Relaxed structures from a DFT study of the etch step (*O)(*Si)(*SiH)SiF + HF(g) + H2O(g) → (*O)(*SiH)SiF2 + *SiH + H2O(g) (HF breaking the Si-Si back bond, with H2O as the proton's relay; O inserted in one of its back bonds) on Si(100)-(2×1), with one H on each dimer atom

They can include metastable forms, forms that only their symmetry keeps from distorting, and reference structures, such as a clean host or a free molecule. Many lattices were held, and may come from another functional. Learned potentials proposed many of the starting structures, and made any amorphous part.

A slab (2 F, 26 H, 2 O and 56 Si atoms), relaxed in r2SCAN+rVV10 with the first 32 atoms held:
86
Lattice="10.8715 0 0 0 10.8715 0 0 0 25" pbc="T T F"
H 0.806 0.806 6.005
H 6.239 0.804 6
H 1.912 1.912 6.005
H 7.35 1.914 6
H 3.524 3.524 6.005
H 8.957 3.522 6
H 4.63 4.63 6.005
H 10.068 4.632 6
H 0.804 6.239 6
H 6.242 6.242 6.005
H 7.348 7.348 6.005
H 1.914 7.35 6
H 3.522 8.957 6
H 8.959 8.959 6.005
H 4.632 10.068 6
H 10.066 10.066 6.005
Si 0 0 6.928
Si 5.436 0 6.928
Si 2.718 2.718 6.928
Si 8.154 2.718 6.928
Si 0 5.436 6.928
Si 5.436 5.436 6.928
Si 2.718 8.154 6.928
Si 8.154 8.154 6.928
Si 4.077 1.359 8.287
Si 9.513 1.359 8.287
Si 1.359 4.077 8.287
Si 6.795 4.077 8.287
Si 4.077 6.795 8.287
Si 9.513 6.795 8.287
Si 1.359 9.513 8.287
Si 6.795 9.513 8.287
Si 8.128 0.025 9.637
Si 5.451 2.701 9.646
Si 10.858 2.735 9.635
Si 8.154 5.424 9.628
Si 2.701 5.454 9.644
Si 0.039 8.118 9.641
Si 5.408 8.18 9.646
Si 2.741 10.854 9.66
Si 1.382 1.395 10.946
Si 4.087 4.092 10.936
Si 6.776 6.79 10.925
Si 9.522 9.508 10.888
Si 9.481 4.06 11.023
Si 6.784 1.355 11.076
Si 1.375 6.783 11.093
Si 4.069 9.498 11.101
Si 8.149 8.17 12.204
Si 0.012 10.863 12.2
Si 2.72 2.786 12.298
Si 5.436 5.439 12.272
Si 10.81 5.415 12.406
Si 5.42 0.014 12.489
Si 8.165 2.706 12.453
Si 2.783 8.079 12.526
Si 9.572 1.236 13.683
Si 1.243 3.976 13.731
Si 6.773 4.15 13.708
Si 9.431 6.862 13.67
Si 6.875 9.446 13.702
Si 1.326 9.579 13.666
Si 4.033 1.496 13.76
Si 4.183 6.63 13.848
Si 10.364 8.67 14.838
Si 2.212 0.518 14.903
Si 0.435 2.138 14.944
O 1.925 4.961 14.864
Si 7.678 5.952 14.93
Si 5.988 7.663 14.911
Si 8.651 10.355 14.918
Si 5.09 3.204 15.02
Si 3.419 4.902 15.566
H 2.586 0.078 16.299
H 0.051 2.507 16.336
H 5.635 2.64 16.292
H 8.089 5.582 16.317
H 5.653 8.071 16.314
H 10.742 8.256 16.256
H 8.323 10.719 16.328
H 2.712 9.05 16.404
H 1.368 8.206 16.529
F 3.471 6.175 16.728
H 2.847 7.374 16.719
F 3.015 3.886 16.806
O 2.311 8.277 16.857

A slab (2 F, 26 H, 2 O and 56 Si atoms), relaxed in r2SCAN+rVV10 with the first 32 atoms held:
86
Lattice="10.8715 0 0 0 10.8715 0 0 0 25" pbc="T T F"
H 0.806 0.806 6.005
H 6.239 0.804 6
H 1.912 1.912 6.005
H 7.35 1.914 6
H 3.524 3.524 6.005
H 8.957 3.522 6
H 4.63 4.63 6.005
H 10.068 4.632 6
H 0.804 6.239 6
H 6.242 6.242 6.005
H 7.348 7.348 6.005
H 1.914 7.35 6
H 3.522 8.957 6
H 8.959 8.959 6.005
H 4.632 10.068 6
H 10.066 10.066 6.005
Si 0 0 6.928
Si 5.436 0 6.928
Si 2.718 2.718 6.928
Si 8.154 2.718 6.928
Si 0 5.436 6.928
Si 5.436 5.436 6.928
Si 2.718 8.154 6.928
Si 8.154 8.154 6.928
Si 4.077 1.359 8.287
Si 9.513 1.359 8.287
Si 1.359 4.077 8.287
Si 6.795 4.077 8.287
Si 4.077 6.795 8.287
Si 9.513 6.795 8.287
Si 1.359 9.513 8.287
Si 6.795 9.513 8.287
Si 2.727 0.007 9.632
Si 8.127 0.023 9.64
Si 5.45 2.697 9.642
Si 8.187 5.407 9.649
Si 2.691 5.457 9.644
Si 0.028 8.116 9.64
Si 5.419 8.166 9.636
Si 10.856 2.74 9.651
Si 4.065 4.075 10.923
Si 6.79 6.773 10.922
Si 9.511 9.498 10.895
Si 1.364 1.379 10.953
Si 4.074 9.538 11.019
Si 6.785 1.363 11.076
Si 9.536 4.078 11.101
Si 1.365 6.788 11.093
Si 5.407 5.429 12.244
Si 8.158 8.138 12.217
Si 10.859 10.853 12.214
Si 2.738 2.74 12.295
Si 2.718 8.223 12.411
Si 8.139 2.727 12.471
Si 0.033 5.421 12.54
Si 5.428 10.845 12.452
Si 4.194 6.875 13.625
Si 9.512 1.216 13.674
Si 3.993 1.365 13.727
Si 6.705 4.155 13.728
Si 9.424 6.854 13.722
Si 6.863 9.416 13.694
Si 1.269 9.575 13.707
Si 1.343 3.868 13.826
H 3.308 6.046 14.447
Si 0.382 2.063 14.936
Si 7.63 5.948 14.948
Si 5.952 7.669 14.94
Si 10.34 8.656 14.916
Si 8.619 10.333 14.92
Si 2.176 0.459 14.958
Si 5.212 2.888 15.035
O 2.214 4.449 15.135
H 5.941 2.19 16.136
Si 3.463 4.038 16.081
H 2.549 0.085 16.348
H 0.008 2.488 16.316
H 8.01 5.571 16.341
O 2.738 8.066 16.337
H 5.567 8.059 16.324
H 10.693 8.296 16.326
H 8.252 10.732 16.309
H 3.103 7.222 16.631
H 1.835 8.073 16.672
F 3.901 5.37 16.853
F 2.909 3.09 17.232

A slab (2 F, 26 H, 2 O and 56 Si atoms), relaxed in r2SCAN+rVV10 with the first 32 atoms held:
86
Lattice="10.8715 0 0 0 10.8715 0 0 0 25" pbc="T T F"
H 0.806 0.806 6.005
H 6.239 0.804 6
H 1.912 1.912 6.005
H 7.35 1.914 6
H 3.524 3.524 6.005
H 8.957 3.522 6
H 4.63 4.63 6.005
H 10.068 4.632 6
H 0.804 6.239 6
H 6.242 6.242 6.005
H 7.348 7.348 6.005
H 1.914 7.35 6
H 3.522 8.957 6
H 8.959 8.959 6.005
H 4.632 10.068 6
H 10.066 10.066 6.005
Si 0 0 6.928
Si 5.436 0 6.928
Si 2.718 2.718 6.928
Si 8.154 2.718 6.928
Si 0 5.436 6.928
Si 5.436 5.436 6.928
Si 2.718 8.154 6.928
Si 8.154 8.154 6.928
Si 4.077 1.359 8.287
Si 9.513 1.359 8.287
Si 1.359 4.077 8.287
Si 6.795 4.077 8.287
Si 4.077 6.795 8.287
Si 9.513 6.795 8.287
Si 1.359 9.513 8.287
Si 6.795 9.513 8.287
Si 8.129 0.021 9.641
Si 5.452 2.696 9.644
Si 10.855 2.739 9.639
Si 8.171 5.415 9.63
Si 2.695 5.457 9.642
Si 0.031 8.122 9.64
Si 5.412 8.179 9.645
Si 2.737 10.86 9.654
Si 1.368 1.386 10.943
Si 4.079 4.087 10.923
Si 6.804 6.799 10.912
Si 9.518 9.504 10.9
Si 6.78 1.351 11.078
Si 9.496 4.066 11.052
Si 1.36 6.781 11.089
Si 4.072 9.513 11.089
Si 5.463 5.427 12.225
Si 8.163 8.156 12.23
Si 0.008 10.857 12.209
Si 2.724 2.766 12.282
Si 5.423 0.006 12.499
Si 8.157 2.7 12.457
Si 10.825 5.43 12.456
Si 2.719 8.144 12.49
Si 9.537 1.21 13.681
Si 1.249 3.919 13.73
Si 6.765 4.151 13.705
Si 4.238 6.764 13.705
Si 9.441 6.876 13.729
Si 6.881 9.438 13.716
Si 1.284 9.587 13.71
Si 3.995 1.458 13.758
Si 2.19 0.499 14.947
Si 0.403 2.106 14.928
Si 6.007 7.659 14.945
Si 10.383 8.658 14.947
Si 8.654 10.33 14.945
Si 5.051 3.182 14.981
O 2.004 4.75 14.979
Si 7.677 5.928 14.955
Si 3.601 5.081 15.193
H 2.552 0.116 16.342
H 0.032 2.551 16.303
H 5.509 2.749 16.334
H 8.036 5.513 16.336
H 5.585 8.032 16.325
H 10.801 8.305 16.328
H 8.283 10.749 16.326
H 1.015 5.209 16.595
F 3.658 5.597 16.718
O 0.716 5.425 17.493
H 10.283 6.309 17.75
H 1.511 5.736 17.939
F 9.507 6.84 17.923

A slab (2 F, 26 H, 2 O and 56 Si atoms), relaxed in r2SCAN+rVV10 with the first 32 atoms held:
86
Lattice="10.8715 0 0 0 10.8715 0 0 0 25" pbc="T T F"
H 0.806 0.806 6.005
H 6.239 0.804 6
H 1.912 1.912 6.005
H 7.35 1.914 6
H 3.524 3.524 6.005
H 8.957 3.522 6
H 4.63 4.63 6.005
H 10.068 4.632 6
H 0.804 6.239 6
H 6.242 6.242 6.005
H 7.348 7.348 6.005
H 1.914 7.35 6
H 3.522 8.957 6
H 8.959 8.959 6.005
H 4.632 10.068 6
H 10.066 10.066 6.005
Si 0 0 6.928
Si 5.436 0 6.928
Si 2.718 2.718 6.928
Si 8.154 2.718 6.928
Si 0 5.436 6.928
Si 5.436 5.436 6.928
Si 2.718 8.154 6.928
Si 8.154 8.154 6.928
Si 4.077 1.359 8.287
Si 9.513 1.359 8.287
Si 1.359 4.077 8.287
Si 6.795 4.077 8.287
Si 4.077 6.795 8.287
Si 9.513 6.795 8.287
Si 1.359 9.513 8.287
Si 6.795 9.513 8.287
Si 8.129 0.022 9.639
Si 5.45 2.7 9.644
Si 10.858 2.736 9.639
Si 8.173 5.414 9.63
Si 2.698 5.457 9.644
Si 0.033 8.121 9.639
Si 5.409 8.179 9.644
Si 2.736 10.859 9.654
Si 1.367 1.382 10.947
Si 4.079 4.088 10.93
Si 6.8 6.795 10.907
Si 9.524 9.511 10.895
Si 6.779 1.354 11.073
Si 9.505 4.068 11.051
Si 1.366 6.785 11.09
Si 4.064 9.506 11.089
Si 5.46 5.433 12.235
Si 8.161 8.161 12.208
Si 0.014 10.848 12.221
Si 2.715 2.77 12.285
Si 8.163 2.7 12.448
Si 5.412 0.008 12.485
Si 10.84 5.429 12.456
Si 2.717 8.142 12.508
Si 9.541 1.218 13.677
Si 6.772 4.143 13.699
Si 4.23 6.76 13.727
Si 9.446 6.886 13.699
Si 6.879 9.448 13.688
Si 1.287 9.584 13.739
Si 3.989 1.453 13.751
Si 1.261 3.932 13.753
Si 0.403 2.114 14.93
Si 7.688 5.939 14.921
Si 6.02 7.664 14.912
Si 10.364 8.659 14.943
Si 8.641 10.336 14.924
Si 2.188 0.507 14.958
Si 5.063 3.165 14.969
O 2.034 4.731 14.992
Si 3.615 5.059 15.203
F 2.669 8.157 15.979
H 0.018 2.543 16.307
H 5.528 2.722 16.318
H 8.054 5.571 16.322
H 5.663 8.041 16.313
H 10.7 8.275 16.342
H 8.244 10.737 16.308
H 2.554 0.159 16.361
F 3.761 5.495 16.76
H 3.022 8.104 16.883
H 3.86 6.887 18.075
O 3.661 7.819 18.253
H 4.52 8.256 18.283

A slab (2 F, 26 H, 2 O and 56 Si atoms), relaxed in r2SCAN+rVV10 with the first 32 atoms held:
86
Lattice="10.8715 0 0 0 10.8715 0 0 0 25" pbc="T T F"
H 0.806 0.806 6.005
H 6.239 0.804 6
H 1.912 1.912 6.005
H 7.35 1.914 6
H 3.524 3.524 6.005
H 8.957 3.522 6
H 4.63 4.63 6.005
H 10.068 4.632 6
H 0.804 6.239 6
H 6.242 6.242 6.005
H 7.348 7.348 6.005
H 1.914 7.35 6
H 3.522 8.957 6
H 8.959 8.959 6.005
H 4.632 10.068 6
H 10.066 10.066 6.005
Si 0 0 6.928
Si 5.436 0 6.928
Si 2.718 2.718 6.928
Si 8.154 2.718 6.928
Si 0 5.436 6.928
Si 5.436 5.436 6.928
Si 2.718 8.154 6.928
Si 8.154 8.154 6.928
Si 4.077 1.359 8.287
Si 9.513 1.359 8.287
Si 1.359 4.077 8.287
Si 6.795 4.077 8.287
Si 4.077 6.795 8.287
Si 9.513 6.795 8.287
Si 1.359 9.513 8.287
Si 6.795 9.513 8.287
Si 8.129 0.023 9.639
Si 5.45 2.699 9.644
Si 10.857 2.736 9.639
Si 8.173 5.414 9.63
Si 2.697 5.458 9.643
Si 0.032 8.121 9.639
Si 5.409 8.179 9.644
Si 2.736 10.858 9.654
Si 1.368 1.382 10.944
Si 4.08 4.088 10.929
Si 6.8 6.796 10.906
Si 9.522 9.51 10.895
Si 9.505 4.069 11.05
Si 6.779 1.353 11.074
Si 1.366 6.785 11.089
Si 4.065 9.506 11.089
Si 5.461 5.434 12.233
Si 8.157 8.163 12.211
Si 0.017 10.847 12.217
Si 2.715 2.77 12.282
Si 8.164 2.701 12.447
Si 5.414 0.007 12.487
Si 10.837 5.431 12.455
Si 2.719 8.141 12.506
Si 9.544 1.218 13.672
Si 3.99 1.454 13.747
Si 1.259 3.932 13.749
Si 6.773 4.144 13.698
Si 4.233 6.76 13.725
Si 9.445 6.888 13.699
Si 6.877 9.448 13.698
Si 1.288 9.583 13.737
Si 0.403 2.115 14.927
Si 7.688 5.939 14.923
Si 6.016 7.662 14.922
Si 10.366 8.66 14.943
Si 8.646 10.339 14.923
Si 2.188 0.507 14.953
Si 5.062 3.166 14.966
O 2.034 4.734 14.986
Si 3.615 5.058 15.199
F 2.666 8.139 15.97
H 0.018 2.539 16.306
H 5.526 2.724 16.316
H 8.064 5.564 16.318
H 5.641 8.028 16.322
H 10.699 8.276 16.343
H 8.266 10.753 16.306
H 2.552 0.157 16.356
F 3.755 5.489 16.758
H 2.955 8.066 16.894
H 3.772 6.842 18.105
O 3.493 7.75 18.301
H 4.307 8.235 18.473

A slab (2 F, 26 H, 2 O and 56 Si atoms), relaxed in r2SCAN+rVV10 with the first 32 atoms held:
86
Lattice="10.8715 0 0 0 10.8715 0 0 0 25" pbc="T T F"
H 0.806 0.806 6.005
H 6.239 0.804 6
H 1.912 1.912 6.005
H 7.35 1.914 6
H 3.524 3.524 6.005
H 8.957 3.522 6
H 4.63 4.63 6.005
H 10.068 4.632 6
H 0.804 6.239 6
H 6.242 6.242 6.005
H 7.348 7.348 6.005
H 1.914 7.35 6
H 3.522 8.957 6
H 8.959 8.959 6.005
H 4.632 10.068 6
H 10.066 10.066 6.005
Si 0 0 6.928
Si 5.436 0 6.928
Si 2.718 2.718 6.928
Si 8.154 2.718 6.928
Si 0 5.436 6.928
Si 5.436 5.436 6.928
Si 2.718 8.154 6.928
Si 8.154 8.154 6.928
Si 4.077 1.359 8.287
Si 9.513 1.359 8.287
Si 1.359 4.077 8.287
Si 6.795 4.077 8.287
Si 4.077 6.795 8.287
Si 9.513 6.795 8.287
Si 1.359 9.513 8.287
Si 6.795 9.513 8.287
Si 8.125 0.022 9.639
Si 5.449 2.696 9.644
Si 10.858 2.736 9.64
Si 8.171 5.415 9.629
Si 2.699 5.458 9.641
Si 0.032 8.123 9.637
Si 5.41 8.181 9.648
Si 2.737 10.86 9.655
Si 1.372 1.385 10.948
Si 4.076 4.083 10.927
Si 6.804 6.798 10.91
Si 9.518 9.507 10.893
Si 9.497 4.064 11.047
Si 6.764 1.34 11.077
Si 1.371 6.791 11.083
Si 4.075 9.52 11.095
Si 5.466 5.422 12.225
Si 8.154 8.171 12.221
Si 0.006 10.854 12.21
Si 2.723 2.765 12.292
Si 8.147 2.69 12.436
Si 10.841 5.434 12.433
Si 5.411 0.007 12.527
Si 2.728 8.152 12.499
Si 9.522 1.212 13.664
Si 1.252 3.941 13.727
Si 6.762 4.126 13.697
Si 4.254 6.768 13.706
Si 9.454 6.876 13.683
Si 6.876 9.435 13.733
Si 1.292 9.601 13.725
Si 3.981 1.463 13.791
Si 0.36 2.146 14.905
Si 7.714 5.902 14.903
Si 6.054 7.619 14.936
Si 10.37 8.656 14.92
Si 8.648 10.338 14.945
Si 2.141 0.551 14.96
Si 5.05 3.187 15.005
O 2.019 4.754 14.962
Si 3.597 5.091 15.185
F 4.815 10.261 16.119
H 10.846 2.578 16.28
H 8.104 5.52 16.292
H 10.761 8.264 16.313
H 8.299 10.749 16.334
H 2.395 0.22 16.388
H 5.521 2.762 16.354
H 5.719 7.88 16.359
H 4.201 9.603 16.457
F 3.664 5.675 16.698
H 2.222 8.594 16.77
H 3.364 7.568 16.984
O 3.159 8.515 16.984
